Relaxed structures from a DFT study of interstitial O in amorphous InGaZnO4 of low density (4.75 g/cm³)

They can include metastable forms and reference structures, such as a clean host or a free molecule. Learned potentials proposed many of the starting structures, and made any amorphous part.

A periodic cell (24 Ga, 24 In, 97 O and 24 Zn atoms, charge -1, net moment 1 μB), relaxed in HSE06:
169
Lattice="13.9141 0 0 0 13.9141 0 0 0 13.9141" pbc="T T T"
O 12.006 2.246 0.009
O 6.253 8.992 0.124
O 9.058 1.116 0.208
O 3.592 5.897 0.249
Zn 4.459 1.546 0.266
O 10.985 8.889 0.251
Zn 2.23 9.827 0.341
In 7.312 7.212 0.537
O 6.53 12.282 0.506
O 3.881 13.66 0.634
In 11.042 11.001 0.713
In 13.201 8.507 0.778
O 0.314 5.571 0.936
O 1.341 8.229 0.869
O 6.299 1.01 0.957
O 8.935 10.881 1.026
O 13.034 10.553 1.213
Zn 9.31 4.79 1.269
O 11.29 4.373 1.448
O 4.8 3.256 1.491
Zn 2.162 6.537 1.453
Ga 5.454 13.321 1.568
O 8.966 6.627 1.712
Zn 5.387 8.985 1.855
O 11.336 0.474 2.001
Zn 10.35 7.938 1.969
Zn 6.58 2.582 2.066
O 2.1 10.812 2.149
Zn 12.752 5.548 2.156
In 11.582 2.482 2.362
O 6.258 7.264 2.406
O 12.231 7.488 2.356
O 7.944 4.081 2.471
O 3.722 8.29 2.713
In 0.227 11.194 2.845
O 10.753 11.728 2.774
O 5.016 10.616 2.853
Ga 9.071 10.896 2.852
Zn 4.034 4.061 3.042
O 2.778 5.596 3.095
Zn 7.548 5.993 3.173
O 9.573 9.188 3.25
Ga 3.29 10.008 3.298
Ga 11.619 13.199 3.363
O 5.517 13.349 3.392
O 13.318 2.478 3.465
O 13.488 13.02 3.489
O 6.946 1.991 3.905
O 10.07 2.606 3.893
O 12.496 5.266 4.045
In 4.665 6.93 3.954
O 7.832 11.51 4.018
Ga 5.988 11.661 3.976
Ga 8.333 3.209 4.078
O 5.579 5.077 4.193
Zn 12.582 7.192 4.389
O 3.882 2.807 4.565
O 13.833 10.164 4.595
Ga 1.797 5.811 4.666
O 8.454 6.682 4.701
O 0.677 7.274 4.66
In 13.619 0.852 4.807
In 5.288 1.203 4.818
Ga 13.215 3.817 4.824
O 11.628 0.154 4.984
O 2.775 9.732 5.012
In 9.448 8.38 5.115
Ga 1.144 8.94 5.237
O 1.036 4.269 5.251
O 8.148 4.097 5.649
O 11.395 8.02 5.645
In 10.672 1.839 5.74
O 3.348 6.126 5.654
O 5.483 11.067 5.654
Zn 2.187 2.805 5.821
O 5.721 7.489 5.839
O 1.37 1.116 5.851
O 4.259 13.739 5.883
In 4.672 4.311 5.964
Zn 8.264 11.49 5.971
O 12.514 2.646 6.051
Zn 13.844 11.368 6.206
In 7.334 6.057 6.262
O 8.145 9.498 6.307
O 1.575 12.159 6.555
O 5.708 2.101 6.819
In 5.95 9.348 6.75
O 9.747 12.339 6.809
Ga 5.296 12.56 6.809
O 7.066 12.889 6.826
Zn 2.513 13.81 6.832
O 9.073 1.528 6.912
Zn 3.937 7.198 7.125
O 1.064 9.136 7.07
In 7.516 2.957 7.24
Zn 11.953 8.96 7.167
O 12.41 10.847 7.231
O 3.301 3.458 7.29
In 2.716 10.624 7.325
O 6.09 4.851 7.443
O 4.036 9.066 7.592
O 8.539 6.803 7.85
In 8.618 13.688 7.945
O 4.167 11.964 8.11
Ga 4.341 2.232 8.157
Zn 8.498 8.763 8.228
In 10.864 11.525 8.338
O 10.28 9.393 8.494
O 3.417 0.724 8.555
O 8.634 3.758 8.73
O 6.759 9.514 8.699
O 4.075 6.607 8.92
O 12.825 8.502 8.936
Ga 0.622 9.121 8.856
Ga 8.622 5.546 9.172
O 1.515 10.714 9.25
O 7.743 0.874 9.503
O 9.7 12.768 9.548
O 5.17 3.044 9.618
In 5.276 5.171 9.635
O 6.169 12.279 9.794
In 4.219 13.246 9.843
Zn 3.608 8.178 9.86
O 1.569 8.087 10.034
Ga 11.458 9.182 9.957
Ga 5.883 10.473 9.976
Zn 8.705 2.459 10.106
O 7.138 5.803 10.259
O 4.104 10.018 10.368
O 11.576 10.945 10.372
O 9.772 5.37 10.609
Ga 7.127 13.539 10.724
Ga 2.422 10.761 10.851
O 5.527 0.493 11.194
O 10.959 8.007 11.232
Ga 5.642 2.337 11.264
Zn 11.31 6.143 11.326
O 10.04 1.791 11.388
In 10.051 11.981 11.415
O 3.049 12.441 11.362
O 7.37 3.036 11.626
O 4.541 5.166 11.626
O 6.333 10.162 11.745
Ga 1.06 8.161 11.799
In 8.142 5.348 12.024
O 3.922 7.982 11.956
O 1.544 6.321 12.118
O 8.137 12.885 12.114
O 1.531 9.886 12.239
O 9.247 10.238 12.259
Ga 3.369 6.311 12.392
O 12.416 5.057 12.464
Ga 9.927 8.586 12.64
Ga 4.912 9.361 12.602
O 4.575 2.668 12.697
O 13.381 7.712 12.71
O 8.651 7.307 12.832
Zn 8.716 2.449 12.87
Ga 0.031 5.944 13.119
Zn 3.705 12.382 13.18
O 11.108 12.517 13.171
O 9.594 4.182 13.288
In 7.516 10.789 13.362
Ga 11.439 3.907 13.519
O 3.912 10.518 13.615
In 5.008 4.46 13.653
O 6.883 5.321 13.696
In 10.983 0.497 13.862
Zn 7.652 13.795 13.897

A periodic cell (24 Ga, 24 In, 96 O and 24 Zn atoms), relaxed in r2SCAN:
168
Lattice="13.9141 0 0 0 13.9141 0 0 0 13.9141" pbc="T T T"
In 11.07 0.414 0.032
O 6.263 8.973 0.102
O 3.656 5.906 0.247
Zn 4.447 1.521 0.337
O 11.029 8.826 0.252
Zn 2.264 9.805 0.324
O 6.572 12.247 0.516
In 7.324 7.205 0.559
In 11.062 10.942 0.718
O 3.926 13.623 0.657
O 1.379 8.199 0.829
In 13.232 8.462 0.755
O 6.374 1.007 0.914
O 0.368 5.542 0.937
O 8.955 10.84 1.024
O 13.065 10.519 1.187
Zn 9.357 4.798 1.274
O 11.316 4.37 1.42
O 4.843 3.219 1.509
Zn 2.23 6.558 1.453
Ga 5.512 13.299 1.569
O 8.984 6.61 1.726
Zn 5.369 8.99 1.804
Zn 10.385 7.898 1.982
O 11.301 0.479 2.072
Zn 6.614 2.551 2.084
Zn 12.815 5.521 2.147
O 2.125 10.798 2.124
In 11.634 2.498 2.384
O 7.976 4.053 2.432
O 6.262 7.266 2.407
O 12.263 7.45 2.356
O 3.711 8.279 2.661
O 5.03 10.608 2.841
In 0.242 11.165 2.829
O 10.771 11.711 2.773
Ga 9.086 10.873 2.855
Zn 4.079 4.05 3.045
O 2.833 5.582 3.078
Zn 7.526 5.96 3.182
O 9.623 9.171 3.238
Ga 3.302 9.996 3.285
Ga 11.631 13.167 3.407
O 5.575 13.347 3.393
O 13.384 2.443 3.459
O 13.503 12.996 3.491
O 7.001 1.992 3.918
O 10.124 2.606 3.901
In 4.676 6.934 3.932
O 12.524 5.22 4.024
O 7.855 11.49 4.032
Ga 6.009 11.639 3.977
Ga 8.393 3.215 4.053
O 5.642 5.077 4.177
Zn 12.605 7.157 4.371
O 3.923 2.8 4.566
Ga 1.825 5.783 4.642
O 0.699 7.238 4.613
O 13.853 10.125 4.583
O 8.463 6.7 4.67
In 13.657 0.817 4.834
In 5.328 1.178 4.814
Ga 13.267 3.783 4.818
O 11.656 0.108 5.032
O 2.817 9.675 5.009
In 9.491 8.379 5.117
Ga 1.163 8.897 5.219
O 1.086 4.239 5.251
O 8.238 4.14 5.608
O 3.372 6.107 5.643
O 11.442 7.982 5.64
O 5.48 11.058 5.653
In 10.709 1.817 5.758
Zn 2.237 2.786 5.839
O 5.723 7.477 5.834
O 1.421 1.104 5.869
O 4.283 13.721 5.886
In 4.698 4.316 5.956
Zn 8.298 11.485 5.983
O 12.572 2.607 6.05
Zn 13.877 11.366 6.162
In 7.36 6.079 6.251
O 8.167 9.497 6.303
O 1.613 12.145 6.496
In 5.974 9.339 6.747
O 5.764 2.049 6.816
O 9.77 12.338 6.823
Ga 5.325 12.549 6.821
O 7.098 12.873 6.85
Zn 2.548 13.785 6.833
O 9.083 1.509 6.907
In 7.566 2.97 7.14
Zn 3.951 7.184 7.11
Zn 12.005 8.948 7.139
O 1.1 9.085 7.054
O 12.465 10.83 7.203
O 3.359 3.436 7.312
In 2.738 10.589 7.278
O 6.14 4.821 7.436
O 4.062 9.034 7.635
O 8.575 6.819 7.846
In 8.646 13.686 7.99
Ga 4.402 2.181 8.14
O 4.179 11.922 8.101
Zn 8.541 8.788 8.219
In 10.937 11.541 8.33
O 10.323 9.398 8.463
O 3.442 0.699 8.556
O 8.641 3.76 8.713
O 6.792 9.492 8.696
Ga 0.654 9.094 8.842
O 4.099 6.573 8.901
O 12.855 8.473 8.911
Ga 8.68 5.563 9.16
O 1.543 10.696 9.228
O 7.756 0.824 9.598
O 5.274 2.964 9.628
In 5.301 5.134 9.616
O 9.84 12.854 9.561
Zn 3.645 8.17 9.817
O 6.176 12.265 9.776
In 4.193 13.181 9.84
Ga 11.492 9.162 9.931
Zn 8.02 2.634 10.044
O 1.612 8.057 10.014
Ga 5.907 10.454 9.961
O 7.181 5.723 10.258
O 4.131 10.005 10.397
O 11.624 10.922 10.365
O 9.826 5.384 10.605
Ga 2.423 10.726 10.848
Ga 7.082 13.494 10.788
O 10.979 7.982 11.202
O 5.463 0.423 11.268
Ga 5.438 2.264 11.343
Zn 11.39 6.141 11.326
In 10.086 11.952 11.402
O 3.034 12.406 11.385
O 4.584 5.094 11.618
O 6.38 10.123 11.717
O 7.213 2.952 11.752
Ga 1.092 8.109 11.78
O 3.971 7.931 11.907
In 8.215 5.426 12.033
O 1.586 6.27 12.105
O 8.131 12.777 12.11
O 1.553 9.837 12.238
O 9.305 10.212 12.26
Ga 3.413 6.271 12.372
O 12.443 5.008 12.454
Ga 4.922 9.343 12.548
Ga 9.986 8.566 12.632
O 13.397 7.648 12.672
O 4.401 2.644 12.76
O 8.671 7.329 12.848
Zn 8.447 2.545 13.11
Ga 0.074 5.893 13.114
Zn 3.74 12.361 13.183
O 11.148 12.47 13.174
O 9.589 4.121 13.26
In 7.547 10.738 13.347
Ga 11.452 3.869 13.504
O 3.95 10.493 13.609
In 5.043 4.435 13.668
O 6.944 5.278 13.704
O 9.125 1.043 13.881
O 12.023 2.205 13.903
Zn 7.693 13.725 13.865

A periodic cell (24 Ga, 24 In, 97 O and 24 Zn atoms, charge -2), relaxed in r2SCAN:
169
Lattice="13.9141 0 0 0 13.9141 0 0 0 13.9141" pbc="T T T"
Zn 7.647 13.783 0.004
O 6.229 9.009 0.124
O 3.541 5.877 0.243
O 9.031 1.109 0.251
Zn 4.472 1.532 0.266
O 10.972 8.873 0.25
Zn 2.226 9.799 0.334
O 6.482 12.286 0.485
In 7.299 7.228 0.553
In 13.179 8.445 0.745
In 11.042 11.001 0.704
O 3.871 13.655 0.654
O 1.33 8.206 0.822
O 0.252 5.604 0.909
O 6.298 1.013 0.98
O 8.923 10.912 1.033
O 13.04 10.52 1.171
Zn 9.409 4.807 1.301
Zn 2.092 6.492 1.419
O 4.794 3.241 1.494
O 11.237 4.403 1.589
Ga 5.448 13.325 1.594
O 8.946 6.648 1.728
Zn 5.353 8.994 1.839
O 11.367 0.474 1.954
Zn 10.343 7.925 1.98
Zn 6.601 2.612 2.06
Zn 12.674 5.519 2.132
O 2.096 10.804 2.134
In 11.585 2.521 2.258
O 6.244 7.29 2.437
O 12.219 7.502 2.376
O 7.939 4.103 2.475
O 3.695 8.307 2.705
O 5.011 10.634 2.846
In 0.201 11.162 2.823
O 10.778 11.715 2.778
Ga 9.08 10.909 2.862
Zn 4.047 4.056 3.043
O 2.777 5.586 3.069
Zn 7.55 5.989 3.163
O 9.569 9.194 3.249
Ga 3.283 10.023 3.301
Ga 11.631 13.219 3.328
O 13.32 2.461 3.434
O 5.52 13.348 3.418
O 13.501 13.002 3.485
O 6.953 1.999 3.898
O 10.054 2.575 3.881
In 4.651 6.927 3.939
O 7.84 11.524 4.036
Ga 5.993 11.654 3.989
Ga 8.342 3.223 4.087
O 12.579 5.302 4.071
O 5.587 5.069 4.19
Zn 12.61 7.215 4.371
O 3.893 2.796 4.565
Ga 1.79 5.791 4.644
O 0.707 7.284 4.634
O 13.842 10.151 4.604
O 8.467 6.677 4.696
In 13.614 0.854 4.801
In 5.319 1.196 4.835
Ga 13.227 3.795 4.787
O 11.623 0.112 4.984
O 2.8 9.75 5.033
In 9.464 8.381 5.121
O 1.059 4.238 5.24
Ga 1.167 8.935 5.244
O 3.343 6.116 5.645
O 11.426 8.034 5.64
In 10.67 1.821 5.709
O 8.14 4.083 5.684
O 5.482 11.069 5.67
O 1.387 1.1 5.848
Zn 2.21 2.784 5.803
O 5.717 7.474 5.846
O 4.264 13.735 5.909
O 12.54 2.614 6.029
In 4.689 4.301 5.972
Zn 8.275 11.503 5.988
Zn 13.865 11.4 6.17
In 7.346 6.045 6.264
O 8.151 9.513 6.311
O 1.596 12.167 6.562
O 5.736 2.086 6.841
In 5.963 9.337 6.758
O 9.749 12.366 6.811
Ga 5.311 12.562 6.834
O 7.079 12.914 6.836
Zn 2.523 13.819 6.845
O 9.093 1.538 6.936
Zn 3.937 7.185 7.114
Zn 11.992 8.983 7.145
O 1.085 9.117 7.079
O 12.447 10.867 7.216
In 7.542 2.957 7.329
O 3.305 3.436 7.294
In 2.735 10.616 7.324
O 6.096 4.848 7.477
O 4.047 9.045 7.62
O 8.548 6.815 7.858
In 8.624 13.719 7.986
O 4.213 11.922 8.148
Ga 4.353 2.21 8.159
Zn 8.516 8.771 8.23
In 10.888 11.546 8.325
O 10.297 9.412 8.464
O 3.421 0.7 8.566
O 6.78 9.519 8.708
O 8.67 3.761 8.813
O 4.044 6.59 8.909
O 12.833 8.509 8.923
Ga 0.639 9.114 8.867
Ga 8.624 5.566 9.203
O 1.538 10.708 9.26
O 7.875 0.953 9.604
O 5.183 3.023 9.615
In 5.275 5.163 9.631
O 9.732 12.789 9.558
O 6.236 12.304 9.789
Zn 3.615 8.165 9.856
Ga 11.464 9.198 9.94
In 4.25 13.234 9.87
O 1.571 8.06 10.041
Ga 5.9 10.495 9.971
Zn 8.952 2.519 10.261
O 7.123 5.834 10.272
O 4.123 10.001 10.391
O 11.608 10.959 10.361
O 9.775 5.426 10.637
Ga 7.18 13.579 10.746
Ga 2.43 10.731 10.877
O 5.553 0.492 11.208
O 10.926 8.038 11.208
Ga 5.661 2.343 11.272
Zn 11.335 6.202 11.326
In 10.069 11.983 11.421
O 3.073 12.414 11.39
O 4.491 5.133 11.605
O 10.284 2.282 11.656
O 7.35 3.068 11.668
O 6.339 10.161 11.738
Ga 1.02 8.1 11.807
O 3.905 7.953 11.95
In 8.12 5.347 12.053
O 1.49 6.259 12.113
O 8.148 12.868 12.143
O 1.504 9.839 12.238
O 12.372 4.923 12.282
O 9.257 10.247 12.266
Ga 3.32 6.282 12.379
Ga 9.908 8.582 12.641
Ga 4.904 9.344 12.576
O 4.548 2.641 12.689
O 13.305 7.621 12.663
Ga 11.183 3.523 12.777
O 8.604 7.342 12.822
Zn 8.625 2.462 12.954
Ga 13.838 5.817 13.066
Zn 3.744 12.367 13.207
O 11.129 12.524 13.162
O 9.503 4.251 13.331
In 7.512 10.795 13.359
In 4.976 4.447 13.647
O 3.898 10.496 13.605
O 6.808 5.367 13.699
In 10.974 0.54 13.796
O 11.981 2.309 13.905

A periodic cell (24 Ga, 24 In, 97 O and 24 Zn atoms, charge -2), relaxed in HSE06:
169
Lattice="13.9141 0 0 0 13.9141 0 0 0 13.9141" pbc="T T T"
Zn 7.659 13.779 0.003
O 6.237 9.004 0.14
O 9.059 1.089 0.196
O 3.519 5.843 0.235
O 10.971 8.888 0.244
Zn 4.472 1.546 0.276
Zn 2.216 9.785 0.347
In 7.295 7.216 0.538
O 6.511 12.281 0.51
O 3.884 13.658 0.646
In 11.049 11.001 0.703
O 1.318 8.192 0.847
In 13.178 8.448 0.76
O 0.234 5.57 0.893
O 6.306 1.016 0.976
O 8.934 10.905 1.025
O 13.036 10.512 1.197
Zn 9.416 4.804 1.278
Zn 2.06 6.445 1.41
O 4.791 3.254 1.489
O 11.232 4.382 1.612
Ga 5.459 13.333 1.585
O 8.951 6.651 1.702
Zn 5.395 8.993 1.879
O 11.38 0.492 1.956
Zn 10.338 7.945 1.973
Zn 6.589 2.617 2.068
Zn 12.662 5.516 2.135
O 2.097 10.793 2.147
In 11.593 2.521 2.271
O 6.261 7.271 2.429
O 12.214 7.497 2.369
O 7.953 4.099 2.475
O 3.734 8.311 2.743
In 0.214 11.169 2.829
O 10.773 11.741 2.757
O 5.025 10.637 2.865
Ga 9.085 10.921 2.852
Zn 4.027 4.058 3.045
O 2.748 5.582 3.079
Zn 7.591 6 3.15
O 9.572 9.21 3.254
Ga 3.298 10.025 3.309
Ga 11.646 13.225 3.318
O 13.32 2.47 3.445
O 5.524 13.357 3.409
O 13.514 13.016 3.452
O 6.945 2.003 3.904
O 10.055 2.549 3.891
In 4.668 6.924 3.951
O 7.853 11.539 4.03
Ga 6.006 11.673 3.988
Ga 8.35 3.211 4.077
O 12.583 5.302 4.079
O 5.556 5.066 4.193
Zn 12.604 7.211 4.383
O 3.891 2.795 4.572
O 13.848 10.172 4.606
Ga 1.787 5.806 4.661
O 8.461 6.691 4.705
O 0.703 7.296 4.666
In 13.629 0.859 4.779
In 5.312 1.21 4.838
Ga 13.229 3.803 4.804
O 11.653 0.118 4.972
O 2.782 9.779 5.028
In 9.454 8.392 5.114
O 1.053 4.253 5.259
Ga 1.166 8.954 5.25
O 3.345 6.127 5.649
O 11.405 8.043 5.64
In 10.686 1.808 5.71
O 8.137 4.091 5.66
O 5.526 11.085 5.673
O 1.386 1.097 5.832
Zn 2.199 2.79 5.813
O 5.729 7.486 5.842
O 4.284 13.74 5.908
O 12.533 2.619 6.032
In 4.673 4.312 5.971
Zn 8.275 11.516 5.995
Zn 13.861 11.385 6.2
In 7.339 6.048 6.259
O 8.157 9.515 6.31
O 1.587 12.164 6.602
O 5.746 2.084 6.846
In 5.967 9.347 6.753
O 9.759 12.364 6.831
Ga 5.322 12.568 6.839
Zn 2.529 13.815 6.838
O 9.111 1.538 6.933
O 7.089 12.91 6.881
Zn 3.943 7.202 7.119
O 1.084 9.13 7.085
Zn 11.963 8.976 7.162
O 12.433 10.859 7.236
In 7.551 2.959 7.284
O 3.314 3.433 7.291
In 2.729 10.625 7.354
O 6.088 4.853 7.451
O 4.053 9.069 7.58
O 8.523 6.811 7.856
In 8.65 13.722 7.99
O 4.201 11.947 8.139
Ga 4.363 2.216 8.161
Zn 8.507 8.767 8.23
In 10.89 11.543 8.342
O 10.287 9.414 8.487
O 3.434 0.708 8.569
O 6.769 9.525 8.705
O 8.652 3.76 8.778
O 4.061 6.602 8.913
O 12.825 8.503 8.934
Ga 0.631 9.104 8.868
Ga 8.597 5.555 9.187
O 1.528 10.691 9.275
O 7.887 0.922 9.605
O 5.171 3.038 9.619
In 5.261 5.163 9.636
O 9.756 12.789 9.567
O 6.2 12.284 9.821
Zn 3.596 8.143 9.897
In 4.237 13.236 9.869
Ga 11.46 9.197 9.951
Ga 5.886 10.475 9.985
O 1.551 8.053 10.051
Zn 8.944 2.515 10.223
O 7.11 5.808 10.271
O 4.107 9.987 10.382
O 11.6 10.952 10.376
O 9.753 5.437 10.611
Ga 7.166 13.563 10.739
Ga 2.425 10.724 10.884
O 5.55 0.499 11.181
O 10.94 8.036 11.222
Ga 5.67 2.343 11.263
Zn 11.328 6.188 11.279
In 10.066 11.978 11.426
O 3.062 12.411 11.381
O 10.303 2.311 11.599
O 7.362 3.054 11.649
O 4.467 5.134 11.6
Ga 1.002 8.1 11.814
O 6.323 10.144 11.753
In 8.127 5.349 12.042
O 3.907 7.946 11.978
O 1.477 6.262 12.114
O 8.135 12.848 12.133
O 12.377 4.92 12.249
O 1.497 9.831 12.241
O 9.246 10.243 12.258
Ga 3.302 6.274 12.383
Ga 9.906 8.584 12.64
Ga 4.905 9.332 12.611
O 4.572 2.645 12.688
Ga 11.2 3.512 12.735
O 13.308 7.623 12.69
O 8.605 7.34 12.819
Zn 8.671 2.461 12.912
Ga 13.826 5.812 13.057
Zn 3.713 12.364 13.208
O 11.126 12.522 13.167
O 9.523 4.255 13.305
In 7.514 10.799 13.355
In 4.97 4.449 13.634
O 3.882 10.492 13.603
O 6.795 5.374 13.667
In 11.003 0.53 13.811
O 11.979 2.303 13.88

A periodic cell (24 Ga, 24 In, 96 O and 24 Zn atoms), relaxed in r2SCAN:
168
Lattice="13.9141 0 0 0 13.9141 0 0 0 13.9141" pbc="T T T"
Zn 7.749 13.737 0.017
O 9.135 1.098 0.131
O 6.256 8.961 0.097
O 3.655 5.917 0.248
O 11.042 8.815 0.241
Zn 4.462 1.516 0.327
Zn 2.267 9.794 0.323
In 7.345 7.206 0.561
O 6.672 12.242 0.623
O 3.949 13.611 0.646
In 11.038 10.944 0.682
In 13.224 8.452 0.759
O 6.371 1.011 0.918
O 0.382 5.525 0.91
O 1.372 8.203 0.858
O 8.944 10.648 1.036
Zn 9.41 4.767 1.235
O 13.026 10.504 1.218
O 11.384 4.14 1.295
Zn 2.216 6.541 1.447
O 4.846 3.225 1.511
Ga 5.526 13.3 1.574
O 9.033 6.582 1.715
Zn 5.381 8.988 1.805
O 11.532 0.633 1.93
Zn 10.388 7.923 1.983
Zn 6.626 2.564 2.068
Zn 12.81 5.444 2.083
O 2.126 10.79 2.124
O 12.255 7.369 2.325
O 8.019 4.054 2.438
O 6.308 7.279 2.421
In 11.59 2.562 2.642
O 10.675 11.885 2.636
O 3.731 8.264 2.659
O 5.025 10.602 2.839
Ga 9.091 10.87 2.848
In 0.244 11.15 2.828
Zn 4.076 4.045 3.049
O 2.819 5.567 3.078
Zn 7.59 5.972 3.166
O 9.77 9.227 3.296
Ga 3.301 9.977 3.283
Ga 11.659 13.255 3.27
O 5.57 13.348 3.402
O 13.437 2.444 3.528
O 13.505 12.99 3.471
O 6.958 2.012 3.916
In 4.699 6.927 3.928
O 10.052 2.583 4.018
O 12.467 5.12 3.963
O 7.852 11.467 4.025
Ga 6.006 11.635 3.97
Ga 8.334 3.233 4.09
O 5.64 5.067 4.181
Zn 12.577 7.081 4.334
O 3.894 2.805 4.577
Ga 1.833 5.785 4.646
O 0.667 7.21 4.612
O 13.837 10.114 4.577
O 8.48 6.716 4.677
In 13.672 0.781 4.844
In 5.3 1.181 4.815
O 11.633 0.183 4.909
Ga 13.279 3.779 4.885
O 2.794 9.649 4.999
In 9.523 8.382 5.144
Ga 1.136 8.876 5.208
O 1.076 4.271 5.316
O 8.2 4.157 5.64
O 3.379 6.117 5.638
O 5.457 11.053 5.642
O 11.467 7.917 5.652
O 5.73 7.488 5.83
O 1.403 1.109 5.914
In 10.695 1.788 5.855
Zn 2.224 2.791 5.864
O 4.26 13.723 5.888
In 4.691 4.317 5.962
Zn 8.315 11.498 5.967
O 12.542 2.614 6.102
In 7.351 6.093 6.249
Zn 13.873 11.343 6.169
O 8.18 9.51 6.304
O 1.603 12.143 6.482
In 5.981 9.35 6.745
O 5.744 2.055 6.82
O 9.769 12.39 6.807
Ga 5.306 12.544 6.807
O 7.08 12.859 6.833
Zn 2.537 13.78 6.859
O 9.041 1.51 6.954
O 1.077 9.093 7.042
Zn 3.956 7.191 7.107
Zn 12.023 8.929 7.128
In 7.533 2.987 7.18
O 12.424 10.826 7.166
O 3.35 3.449 7.325
In 2.733 10.585 7.261
O 6.126 4.834 7.447
O 4.064 9.042 7.622
O 8.562 6.83 7.845
In 8.59 13.673 8.008
O 4.166 11.93 8.098
Ga 4.386 2.189 8.152
Zn 8.537 8.795 8.226
In 10.906 11.536 8.311
O 10.322 9.396 8.45
O 3.43 0.703 8.563
O 8.644 3.772 8.726
O 6.791 9.504 8.699
Ga 0.658 9.094 8.838
O 4.099 6.583 8.898
O 12.857 8.483 8.912
Ga 8.67 5.579 9.165
O 1.543 10.697 9.216
O 7.743 0.832 9.623
O 5.267 2.968 9.633
In 5.292 5.138 9.62
O 9.761 12.799 9.554
Zn 3.652 8.176 9.818
O 6.184 12.28 9.778
In 4.194 13.186 9.842
Ga 11.493 9.184 9.923
O 1.619 8.063 10.008
Ga 5.909 10.467 9.966
Zn 8.075 2.632 10.066
O 7.172 5.728 10.264
O 11.621 10.947 10.344
O 4.133 10.013 10.385
O 9.819 5.413 10.601
Ga 2.424 10.727 10.837
Ga 7.075 13.501 10.818
O 10.975 8.011 11.194
O 5.449 0.423 11.278
Ga 5.452 2.265 11.343
Zn 11.384 6.172 11.313
In 10.082 11.963 11.404
O 3.026 12.408 11.378
O 4.579 5.101 11.62
O 6.369 10.156 11.73
O 7.232 2.935 11.761
Ga 1.095 8.117 11.773
O 3.973 7.94 11.904
In 8.21 5.425 12.036
O 1.588 6.281 12.1
O 1.563 9.842 12.235
O 8.13 12.816 12.151
O 9.303 10.225 12.262
O 12.423 5.062 12.449
Ga 3.412 6.281 12.373
Ga 9.982 8.574 12.631
Ga 4.925 9.344 12.559
O 13.407 7.669 12.67
O 4.414 2.65 12.759
O 8.667 7.339 12.843
O 11.926 2.097 12.939
Zn 8.457 2.521 13.127
Ga 0.063 5.899 13.094
O 9.568 4.137 13.242
Zn 3.715 12.36 13.176
O 11.093 12.493 13.187
Ga 11.443 3.757 13.32
In 7.545 10.739 13.364
O 3.952 10.497 13.616
In 5.039 4.443 13.671
O 6.937 5.288 13.709
In 11.105 0.508 13.828
